Relaxed point defects in Cd3SSeTe (P3m1)

Each is one defect in a periodic cell, named by the atoms that it adds and removes. Nearby atoms may have rearranged, and its site needn't be the most stable one. Unless it was free, the lattice is the bulk crystal's, which may come from another functional.

Cd in place of one S atom (Cd28S8Se9Te9, charge -1, atomic moments summing to 0.5 μB), loosely relaxed in r2SCAN+rVV10:
54
Lattice="-13.0455 0 0 -6.5227 -11.2977 0 -6.5227 3.7659 10.6815" pbc="T T T"
Cd -19.202 -10.837 0.796
S -10.842 -3.883 2.45
S -8.555 0.053 2.421
S -17.285 -7.465 2.461
S -13.051 -7.547 2.506
S -8.802 -7.479 2.456
S -15.244 -3.823 2.462
S -6.508 -3.743 2.529
S -4.394 -0.014 2.454
Cd -19.581 -8.731 2.651
Cd -10.691 -1.34 2.814
Cd -15.199 -8.772 3.243
Cd -10.888 -8.81 3.208
Cd -17.386 -5.028 3.186
Cd -13.052 -5.026 3.19
Cd -8.679 -5.035 3.177
Cd -6.506 -1.242 3.248
Cd -15.483 -1.426 3.342
Cd -13.095 -0.187 3.612
Se -19.603 -8.945 5.531
Se -10.945 -1.272 5.667
Se -17.421 -5.074 5.843
Se -13.076 -5.041 5.841
Se -8.679 -5.018 5.826
Se -15.231 -8.789 5.899
Se -10.897 -8.815 5.863
Se -6.595 -1.144 5.909
Se -15.429 -1.393 6.034
Cd -19.589 -6.441 6.538
Cd -10.866 -6.28 6.675
Cd -13.091 -2.521 6.694
Cd -8.769 -2.482 6.659
Cd -15.225 1.191 6.657
Cd -10.912 1.214 6.651
Cd -15.248 -6.281 6.834
Cd -17.635 -2.618 6.823
Cd -6.542 1.342 6.971
Te -19.441 -6.286 9.363
Te -23.839 -6.262 9.475
Te -13.049 -2.526 9.523
Te -21.699 -2.408 9.469
Te -15.196 1.239 9.483
Te -10.867 1.232 9.461
Te -14.977 -6.358 9.624
Te -17.483 -2.51 9.588
Te -19.515 1.687 9.802
Cd -21.62 -7.501 10.554
Cd -17.27 -7.525 10.588
Cd -15.283 -3.816 10.597
Cd -23.839 -3.743 10.607
Cd -17.459 0.048 10.596
Cd -8.579 0.112 10.611
Cd -19.649 -3.842 10.665
Cd -13.028 -0.012 10.679

Cd in place of one Se atom (Cd28S9Se8Te9, charge +2), relaxed in r2SCAN+rVV10:
54
Lattice="-13.0455 0 0 -6.5227 -11.2977 0 -6.5227 3.7659 10.6815" pbc="T T T"
Cd -17.362 -7.503 0.012
Cd -13.043 -7.485 0.018
Cd -8.727 -7.503 0.011
Cd -15.127 -3.821 0.041
Cd -10.959 -3.818 0.041
Cd -6.52 -3.796 0.01
Cd -13.046 -0.017 0.026
Cd -8.756 -0.004 0.005
Cd -4.289 -0.008 0.004
S -13.046 -7.547 2.523
S -15.211 -3.78 2.544
S -10.881 -3.779 2.544
S -6.524 -3.751 2.523
S -8.692 -0.011 2.516
S -4.355 -0.012 2.515
S -17.394 -7.53 2.553
S -8.698 -7.531 2.553
S -13.046 0.001 2.566
Cd -19.568 -8.786 2.777
Cd -15.206 -8.821 3.178
Cd -10.885 -8.822 3.176
Cd -17.409 -4.996 3.177
Cd -13.046 -5.048 3.238
Cd -8.683 -4.996 3.176
Cd -15.25 -1.27 3.176
Cd -10.842 -1.27 3.177
Cd -6.523 -1.255 3.208
Se -15.209 -8.749 5.828
Se -10.881 -8.749 5.827
Se -17.343 -5.004 5.827
Se -8.747 -5.005 5.827
Se -15.187 -1.296 5.821
Se -10.904 -1.293 5.823
Se -6.524 -1.235 5.848
Se -13.045 -5.032 5.872
Cd -17.396 -2.489 6.69
Cd -8.696 -2.49 6.691
Cd -15.46 1.104 6.738
Cd -10.638 1.11 6.735
Cd -6.522 1.269 6.703
Cd -15.198 -6.268 6.773
Cd -10.892 -6.268 6.774
Cd -19.567 -5.904 6.769
Cd -13.045 -2.555 6.771
Cd -13.047 2.521 7.504
Te -21.734 -2.516 9.496
Te -17.4 -2.513 9.496
Te -19.568 1.281 9.509
Te -23.938 -6.25 9.558
Te -19.568 -6.295 9.551
Te -15.2 -6.251 9.558
Te -13.045 -2.523 9.557
Te -15.253 1.227 9.55
Te -10.832 1.223 9.55

Cd in place of one Se atom (Cd28S9Se8Te9, charge -2), loosely relaxed in r2SCAN+rVV10:
54
Lattice="-13.0455 0 0 -6.5227 -11.2977 0 -6.5227 3.7659 10.6815" pbc="T T T"
Cd -10.883 -11.235 0.099
Cd -13.116 -7.397 0.146
Cd -15.039 -3.892 0.052
Cd -17.5 -7.594 0.231
S -8.893 -7.465 2.479
S -15.22 -3.914 2.549
S -6.562 -3.766 2.493
S -10.849 -3.708 2.461
S -13.093 -0.083 2.496
S -8.705 -0.031 2.466
S -13.205 -7.498 2.647
S -4.338 0.021 2.63
S -17.659 -7.673 2.743
Cd -15.219 -1.412 3.147
Cd -15.389 -8.831 3.211
Cd -11.014 -8.721 3.244
Cd -17.474 -5.119 3.183
Cd -8.731 -5.001 3.226
Cd -6.527 -1.269 3.196
Cd -10.894 -1.238 3.212
Cd -12.983 -4.976 3.268
Cd -20.039 -8.941 3.6
Cd -15.129 1.113 5.653
Se -17.228 -4.874 5.825
Se -15.24 -1.495 5.812
Se -15.167 -8.782 5.883
Se -10.886 -8.774 5.902
Se -12.911 -4.992 5.924
Se -8.597 -5.035 5.883
Se -6.592 -1.257 5.859
Se -10.868 -1.152 5.889
Cd -19.476 -8.749 6.417
Cd -15.132 -6.239 6.693
Cd -8.767 -2.545 6.715
Cd -6.492 1.23 6.744
Cd -10.752 -6.268 6.797
Cd -19.322 -6.13 6.773
Cd -12.982 -2.474 6.795
Cd -17.475 -2.448 6.812
Cd -10.659 1.252 7.054
Te -15.036 1.323 9.029
Te -15.225 -6.282 9.515
Te -19.472 1.227 9.545
Te -23.872 -6.287 9.612
Te -21.884 -2.595 9.555
Te -13.07 -2.523 9.606
Te -17.477 -2.372 9.602
Te -19.531 -6.116 9.659
Te -10.755 1.231 9.845
Cd -13.153 0.055 10.634
Cd -17.069 0.217 10.605
Cd -15.131 3.623 10.599
Cd -15.328 -3.764 10.651
Cd -6.528 3.749 10.676

Cd in place of one Se atom (Cd28S9Se8Te9, charge -4), loosely relaxed in r2SCAN+rVV10:
54
Lattice="-13.0455 0 0 -6.5227 -11.2977 0 -6.5227 3.7659 10.6815" pbc="T T T"
Cd -17.395 -7.517 0.141
Cd -8.671 -7.531 0.153
Cd -13.033 -7.224 0.166
S -15.265 -3.848 2.443
S -6.516 -3.746 2.442
S -13.049 -0.271 2.425
S -10.817 -3.838 2.458
S -8.715 -0.002 2.529
S -4.326 -0.01 2.527
S -17.47 -7.605 2.627
S -8.593 -7.615 2.644
S -13.03 -7.435 2.644
Cd -15.224 -8.727 3.173
Cd -10.843 -8.738 3.191
Cd -17.435 -5.104 3.16
Cd -8.643 -5.103 3.158
Cd -13.042 -4.918 3.243
Cd -15.241 -1.387 3.192
Cd -10.851 -1.373 3.201
Cd -6.522 -1.255 3.16
Cd -19.606 -9.366 3.937
Cd -15.265 1.285 5.626
Cd -10.855 1.356 5.58
Se -15.049 -8.671 5.85
Se -17.449 -5.028 5.845
Se -8.646 -5.018 5.844
Se -6.525 -1.265 5.837
Se -11.047 -8.684 5.863
Se -13.04 -4.946 5.911
Se -15.273 -1.424 5.853
Se -10.827 -1.367 5.862
Cd -15.246 -6.188 6.737
Cd -10.838 -6.198 6.739
Cd -17.441 -2.573 6.746
Cd -8.673 -2.558 6.726
Cd -19.591 -8.877 6.825
Cd -13.036 -2.456 6.815
Cd -6.534 1.2 6.785
Cd -19.571 -6.257 6.952
Te -10.932 1.333 9.144
Te -15.154 1.335 9.162
Te -21.785 -2.456 9.545
Te -23.887 -6.241 9.569
Te -15.249 -6.246 9.567
Te -17.324 -2.451 9.561
Te -13.039 -2.46 9.628
Te -19.565 1.158 9.579
Te -19.563 -6.014 9.839
Cd -17.17 0.129 10.624
Cd -8.918 0.121 10.608
Cd -13.037 0.179 10.589
Cd -6.52 3.733 10.612
Cd -15.163 3.676 10.661
Cd -10.924 3.662 10.66

Cd in place of one Se atom (Cd28S9Se8Te9, charge -1, atomic moments summing to 0.5 μB), loosely relaxed in r2SCAN+rVV10:
54
Lattice="-13.0455 0 0 -6.5227 -11.2977 0 -6.5227 3.7659 10.6815" pbc="T T T"
Cd -10.839 -11.243 0.097
Cd -13.117 -7.373 0.123
Cd -15.057 -3.898 0.055
Cd -17.526 -7.592 0.217
S -8.87 -7.475 2.474
S -6.561 -3.763 2.496
S -10.839 -3.728 2.462
S -13.089 -0.133 2.48
S -8.71 -0.036 2.472
S -13.206 -7.493 2.625
S -15.237 -3.925 2.557
S -4.333 0.021 2.63
S -17.664 -7.682 2.734
Cd -15.389 -8.836 3.205
Cd -11.015 -8.713 3.224
Cd -17.489 -5.13 3.196
Cd -8.72 -5.012 3.237
Cd -15.232 -1.424 3.157
Cd -10.882 -1.256 3.225
Cd -6.524 -1.263 3.203
Cd -12.988 -4.983 3.262
Cd -20.039 -9.014 3.551
Cd -15.145 1.168 5.629
Se -17.254 -4.898 5.839
Se -15.223 -1.444 5.817
Se -15.143 -8.767 5.867
Se -10.894 -8.749 5.883
Se -12.91 -4.98 5.912
Se -8.581 -5.044 5.897
Se -6.583 -1.26 5.861
Se -10.86 -1.147 5.896
Cd -19.433 -8.714 6.402
Cd -15.124 -6.233 6.695
Cd -8.757 -2.543 6.725
Cd -6.477 1.229 6.743
Cd -10.754 -6.256 6.805
Cd -12.978 -2.474 6.795
Cd -17.452 -2.444 6.787
Cd -19.333 -6.075 6.915
Cd -10.607 1.26 7.054
Te -15.078 1.319 9.04
Te -15.213 -6.264 9.506
Te -19.493 1.215 9.541
Te -23.883 -6.281 9.609
Te -21.895 -2.598 9.556
Te -13.072 -2.499 9.597
Te -17.471 -2.392 9.576
Te -19.537 -6.14 9.737
Te -10.765 1.228 9.837
Cd -15.312 -3.748 10.644
Cd -13.174 0.075 10.634
Cd -17.109 0.184 10.594
Cd -15.17 3.609 10.605
Cd -6.532 3.74 10.66

Cd in place of one Se atom (Cd28S9Se8Te9, charge -3, atomic moments summing to 0.5 μB), relaxed in r2SCAN+rVV10:
54
Lattice="-13.0455 0 0 -6.5227 -11.2977 0 -6.5227 3.7659 10.6815" pbc="T T T"
Cd -17.402 -7.519 0.121
Cd -8.658 -7.535 0.135
Cd -13.034 -7.23 0.136
S -15.268 -3.851 2.446
S -13.05 -0.288 2.419
S -10.81 -3.843 2.466
S -6.517 -3.746 2.451
S -8.713 -0.002 2.529
S -4.328 -0.01 2.527
S -17.459 -7.597 2.608
S -8.602 -7.609 2.629
S -13.029 -7.433 2.617
Cd -15.218 -8.721 3.173
Cd -10.849 -8.735 3.189
Cd -17.433 -5.107 3.168
Cd -8.641 -5.105 3.176
Cd -13.04 -4.926 3.24
Cd -15.241 -1.39 3.198
Cd -10.851 -1.374 3.208
Cd -6.522 -1.253 3.173
Cd -19.613 -9.381 3.929
Cd -15.264 1.304 5.637
Cd -10.854 1.389 5.559
Se -15.042 -8.672 5.844
Se -6.527 -1.272 5.841
Se -11.053 -8.688 5.853
Se -17.445 -5.027 5.852
Se -13.038 -4.951 5.9
Se -8.642 -5.025 5.858
Se -15.27 -1.411 5.852
Se -10.833 -1.342 5.862
Cd -15.241 -6.196 6.743
Cd -10.842 -6.21 6.742
Cd -8.686 -2.55 6.728
Cd -17.434 -2.564 6.752
Cd -13.036 -2.463 6.806
Cd -6.534 1.195 6.79
Cd -19.591 -8.852 6.857
Cd -19.559 -6.216 6.993
Te -15.17 1.332 9.18
Te -10.925 1.331 9.161
Te -21.788 -2.461 9.537
Te -15.245 -6.252 9.562
Te -23.892 -6.245 9.562
Te -17.319 -2.46 9.558
Te -13.039 -2.454 9.614
Te -19.567 1.16 9.58
Te -19.566 -6.035 9.852
Cd -17.188 0.113 10.625
Cd -8.905 0.108 10.605
Cd -13.041 0.179 10.59
Cd -6.52 3.731 10.606
Cd -15.184 3.672 10.66
Cd -10.91 3.661 10.657

Cd in place of one Te atom (Cd28S9Se9Te8, charge +4), relaxed in r2SCAN+rVV10:
54
Lattice="-13.0455 0 0 -6.5227 -11.2977 0 -6.5227 3.7659 10.6815" pbc="T T T"
Cd -15.214 -11.216 0.135
Cd -10.871 -10.869 0.12
Cd -17.417 -7.707 0.091
Cd -12.747 -7.588 0.09
Cd -8.955 -7.606 0.077
Cd -13.068 0.043 0.149
Cd -14.778 -4.067 0.213
Cd -6.974 -3.982 0.242
S -13.002 -7.49 2.549
S -8.733 -7.498 2.541
S -10.868 -3.708 2.505
S -4.346 -0.004 2.533
S -17.397 -7.546 2.566
S -15.226 -3.788 2.595
S -6.521 -3.772 2.623
S -13.045 0.036 2.639
S -8.698 0.045 2.627
Cd -10.867 -1.232 3.045
Cd -19.62 -8.723 3.21
Cd -15.168 -8.716 3.199
Cd -17.394 -5.067 3.218
Cd -15.217 -1.261 3.174
Cd -6.527 -1.238 3.187
Cd -10.869 -8.795 3.313
Cd -12.992 -4.996 3.257
Cd -8.749 -5.008 3.255
Se -17.401 -4.974 5.846
Se -15.288 -1.222 5.81
Se -6.464 -1.208 5.823
Se -10.871 -8.791 5.922
Se -19.65 -8.712 5.866
Se -15.135 -8.702 5.857
Se -8.738 -5.059 5.878
Se -13.016 -5.04 5.882
Se -10.871 -1.215 5.909
Cd -10.867 1.43 6.038
Cd -8.522 -2.572 6.53
Cd -13.22 -2.556 6.555
Cd -19.543 -6.201 6.677
Cd -15.254 -6.194 6.673
Cd -17.401 -2.515 6.726
Cd -15.24 1.225 6.708
Cd -6.504 1.242 6.723
Cd -10.882 -6.308 6.769
Cd -10.838 -1.276 8.53
Te -15.169 -6.265 9.491
Te -19.615 -6.246 9.497
Te -21.699 -2.651 9.494
Te -13.082 -2.556 9.508
Te -17.374 -2.301 9.517
Te -19.699 1.36 9.522
Te -15.109 1.39 9.512
Te -23.939 -6.368 9.557
Cd -17.393 0.24 10.65

One interstitial Cd atom (Cd73S24Se24Te24, charge +2), relaxed in r2SCAN+rVV10:
145
Lattice="6.5227 11.2977 -10.6815 6.5227 11.2977 10.6815 13.0455 -7.5318 -10.6815" pbc="T T T"
S 19.566 3.768 -18.837
Cd 19.552 6.278 -18.185
Cd 17.388 2.546 -18.12
Se 17.386 2.517 -15.481
Se 15.209 6.288 -15.504
Se 19.522 6.309 -15.528
Cd 15.213 1.252 -14.631
Cd 13.047 5.024 -14.64
Cd 17.363 5.024 -14.648
Cd 15.204 8.793 -14.634
Cd 19.545 8.812 -14.648
Te 13.036 -2.505 -11.816
Te 15.236 1.265 -11.828
Te 13.047 5.026 -11.834
Te 17.387 5.056 -11.833
Te 10.882 8.792 -11.817
Te 15.217 8.792 -11.829
Te 19.548 8.8 -11.843
Te 21.711 12.551 -11.836
Cd 15.213 -3.757 -10.671
Cd 13.058 0.013 -10.69
Cd 10.889 3.781 -10.656
Cd 15.217 3.775 -10.679
Cd 8.726 7.526 -10.661
Cd 13.053 7.529 -10.675
Cd 10.874 11.301 -10.667
Cd 15.22 11.298 -10.676
Cd 19.545 11.302 -10.651
Cd 19.346 3.633 -10.561
Cd 17.381 7.556 -10.649
Cd 21.684 7.583 -10.648
Cd 23.919 11.572 -10.556
S 10.864 -3.757 -8.162
S 13.038 0.007 -8.163
S 17.396 0.009 -8.158
S 15.22 3.768 -8.154
S 13.048 7.529 -8.151
S 17.4 15.068 -8.152
S 21.743 15.069 -8.152
S 8.695 0.003 -8.098
S 10.873 3.77 -8.142
S 19.566 3.769 -8.09
S 8.702 7.529 -8.144
S 17.391 7.538 -8.134
S 10.871 11.306 -8.127
S 15.22 11.301 -8.148
S 19.564 11.303 -8.135
S 23.916 11.307 -8.086
Cd 10.871 13.814 -7.585
Cd 15.215 -1.232 -7.506
Cd 8.707 2.528 -7.452
Cd 13.049 2.513 -7.47
Cd 10.881 6.278 -7.468
Cd 15.217 6.273 -7.469
Cd 19.558 6.297 -7.45
Cd 8.687 10.04 -7.499
Cd 13.058 10.033 -7.502
Cd 17.391 10.048 -7.465
Cd 15.237 13.807 -7.502
Cd 19.572 13.817 -7.468
Cd 10.892 -1.263 -7.44
Cd 17.367 2.506 -7.442
Cd 6.539 6.28 -7.449
Cd 21.722 10.049 -7.445
Se 6.515 -1.242 -4.81
Se 10.853 -1.24 -4.804
Se 15.176 -1.216 -4.848
Se 4.346 2.518 -4.806
Se 8.685 2.517 -4.812
Se 13.033 2.522 -4.823
Se 17.389 2.528 -4.804
Se 6.518 6.268 -4.807
Se 10.866 6.262 -4.822
Se 15.221 6.272 -4.822
Se 19.572 6.286 -4.808
Se 8.696 10 -4.843
Se 13.047 9.999 -4.845
Se 17.407 10.04 -4.817
Se 21.742 10.043 -4.804
Se 10.87 13.818 -4.791
Se 15.265 13.839 -4.845
Se 19.58 13.816 -4.821
Se 13.087 17.612 -4.845
Se 17.409 17.592 -4.82
Cd 8.558 12.483 -4.066
Cd 13.184 12.481 -4.07
Cd 10.87 16.491 -4.07
Cd 10.861 1.274 -3.952
Cd 15.209 1.297 -3.967
Cd 13.048 5.028 -3.96
Cd 6.5 8.777 -3.973
Cd 10.873 8.758 -3.974
Cd 15.248 8.777 -3.982
Cd 17.423 12.544 -3.981
Cd 15.248 16.343 -3.973
Cd 6.517 1.263 -3.943
Cd 4.341 5.024 -3.942
Cd 8.694 5.02 -3.945
Cd 17.398 5.044 -3.949
Cd 19.576 8.788 -3.937
Cd 10.876 13.817 -2.085
Te 13.039 5.019 -1.154
Te 6.549 8.764 -1.158
Te 10.875 8.763 -1.17
Te 15.2 8.76 -1.168
Te 17.406 12.581 -1.166
Te 15.244 16.324 -1.168
Te 13.079 20.079 -1.157
Te 2.182 1.266 -1.136
Te 6.521 1.256 -1.136
Te 10.866 1.256 -1.147
Te 4.348 5.014 -1.134
Te 8.697 5.01 -1.139
Te 17.394 5.005 -1.145
Te 8.58 12.494 -1.14
Te 13.164 12.485 -1.14
Te 10.877 16.467 -1.142
Cd 0.01 0.005 -0.003
Cd 6.523 3.762 0.014
Cd 10.876 3.762 0.005
Cd 15.21 3.774 0.005
Cd 4.355 7.528 -0.006
Cd 8.717 7.508 0.021
Cd 13.037 7.511 0.024
Cd 17.388 7.518 -0.007
Cd 10.87 11.222 0.031
Cd 13.113 15.103 0.034
Cd 15.453 11.16 0.115
S 8.706 7.535 2.538
S 13.045 7.533 2.538
S 10.869 11.308 2.532
S 8.702 15.067 2.535
S 13.038 15.065 2.534
S 2.176 3.771 2.551
S 6.52 3.77 2.554
Cd 6.524 6.295 3.182
Cd 10.878 6.272 3.215
Cd 15.223 6.279 3.212
Cd 8.705 10.032 3.232
Cd 13.035 10.029 3.231
Cd 10.868 13.813 3.238
Se 8.707 10.06 5.874
Cd 6.524 8.829 6.709
Cd 10.875 8.798 6.74
Cd 8.695 12.569 6.738

Te in place of one Cd atom (Cd71S24Se24Te25, charge +2), relaxed in r2SCAN+rVV10:
144
Lattice="6.5227 11.2977 -10.6815 6.5227 11.2977 10.6815 13.0455 -7.5318 -10.6815" pbc="T T T"
Cd 17.395 2.507 -18.052
Cd 19.57 6.267 -18.057
Se 15.234 6.272 -15.501
Se 17.381 2.499 -15.427
Se 19.575 6.294 -15.431
Cd 15.192 1.256 -14.612
Cd 13.061 5.025 -14.648
Cd 17.401 5.02 -14.615
Cd 15.23 8.778 -14.649
Cd 19.56 8.811 -14.616
Te 13.044 -2.521 -11.869
Te 10.841 8.813 -11.869
Te 21.757 12.559 -11.872
Te 15.208 1.235 -11.815
Te 13.014 5.034 -11.845
Te 17.377 5.035 -11.813
Te 15.2 8.814 -11.847
Te 19.582 8.813 -11.817
Cd 13.007 0.014 -10.695
Cd 10.823 3.804 -10.703
Cd 15.191 3.769 -10.701
Cd 19.563 3.771 -10.699
Cd 13.034 7.545 -10.707
Cd 17.382 7.561 -10.703
Cd 15.172 11.325 -10.703
Cd 19.544 11.33 -10.694
Cd 15.186 -3.714 -10.629
Cd 8.753 7.552 -10.612
Cd 10.877 11.258 -10.619
Cd 23.863 11.307 -10.622
S 8.702 -0.017 -8.177
S 13.034 -0.012 -8.169
S 10.857 3.774 -8.175
S 15.202 3.775 -8.172
S 19.563 3.772 -8.163
S 17.378 7.55 -8.175
S 13.02 7.551 -8.182
S 15.206 11.311 -8.175
S 19.574 11.316 -8.169
S 17.411 15.071 -8.179
S 10.886 -3.794 -8.136
S 8.689 7.548 -8.122
S 10.849 11.303 -8.127
S 21.773 15.064 -8.135
S 6.53 11.285 -7.924
Cd 17.375 2.497 -7.573
Cd 19.569 6.306 -7.578
Cd 10.868 -1.263 -7.469
Cd 15.206 -1.256 -7.486
Cd 8.705 2.491 -7.485
Cd 13.031 2.509 -7.513
Cd 6.526 6.261 -7.46
Cd 10.877 6.271 -7.468
Cd 15.196 6.294 -7.533
Cd 13.05 10.049 -7.473
Cd 17.388 10.062 -7.513
Cd 21.735 10.054 -7.484
Cd 10.883 13.818 -7.462
Cd 15.24 13.817 -7.488
Cd 19.571 13.816 -7.468
Cd 8.707 10.037 -7.367
Se 4.376 2.535 -4.851
Se 13.028 2.505 -4.855
Se 17.358 2.493 -4.902
Se 15.186 6.301 -4.872
Se 19.568 6.33 -4.908
Se 17.39 10.068 -4.856
Se 6.537 -1.253 -4.836
Se 10.87 -1.257 -4.828
Se 15.214 -1.262 -4.837
Se 8.689 2.512 -4.836
Se 6.524 6.284 -4.817
Se 10.872 6.273 -4.823
Se 13.05 10.052 -4.827
Se 21.744 10.057 -4.836
Se 10.866 13.81 -4.818
Se 15.215 13.824 -4.839
Se 19.568 13.817 -4.827
Se 13.042 17.552 -4.848
Se 17.405 17.573 -4.836
Se 8.726 10.029 -4.74
Cd 17.391 5.03 -4.282
Cd 6.533 1.245 -3.98
Cd 15.181 1.242 -4.01
Cd 10.857 1.251 -3.974
Cd 4.343 5.047 -3.983
Cd 8.693 5.017 -3.97
Cd 13.036 5.001 -3.994
Cd 15.233 8.812 -3.997
Cd 19.56 8.837 -4.006
Cd 13.049 12.566 -3.974
Cd 17.388 12.576 -3.975
Cd 10.854 16.317 -3.981
Cd 15.239 16.326 -3.986
Cd 6.53 8.788 -3.937
Cd 10.91 8.768 -3.939
Cd 8.703 12.551 -3.934
Te 17.342 5.055 -1.357
Te 2.233 1.305 -1.342
Te 13.045 20.023 -1.317
Te 6.439 1.272 -1.168
Te 10.84 1.274 -1.166
Te 4.341 4.937 -1.171
Te 8.74 5.018 -1.163
Te 13.146 5.038 -1.178
Te 15.259 8.701 -1.178
Te 13.07 12.519 -1.166
Te 17.362 12.578 -1.166
Te 10.941 16.372 -1.168
Te 15.162 16.391 -1.172
Te 6.499 8.77 -1.131
Te 10.878 8.783 -1.136
Te 8.702 12.586 -1.13
Te 19.574 3.783 -0.22
Cd 6.577 3.78 0.003
Cd 10.944 3.786 -0.025
Cd 4.328 7.471 -0.023
Cd 8.69 7.529 -0.009
Cd 13.038 7.54 0.021
Cd 15.241 11.233 -0.022
Cd 10.872 11.308 -0.01
Cd 13.063 15.014 -0.002
Cd 8.741 15.118 -0.024
Cd 15.228 3.711 0.055
Cd 17.444 7.552 0.054
S 2.163 3.743 2.545
S 6.528 3.757 2.519
S 4.341 7.506 2.507
S 8.695 7.523 2.518
S 13.05 7.532 2.537
S 10.879 11.307 2.517
S 8.718 15.084 2.506
S 13.062 15.065 2.515
S 10.885 18.846 2.551
Cd 8.702 10.041 3.131
Cd 6.522 6.265 3.178
Cd 10.87 6.274 3.196
Cd 15.212 6.28 3.224
Cd 13.048 10.048 3.197
Cd 10.887 13.819 3.174
Se 8.731 10.028 5.797
Cd 6.522 8.796 6.444
Cd 8.693 12.564 6.419
Cd 10.912 8.773 6.677
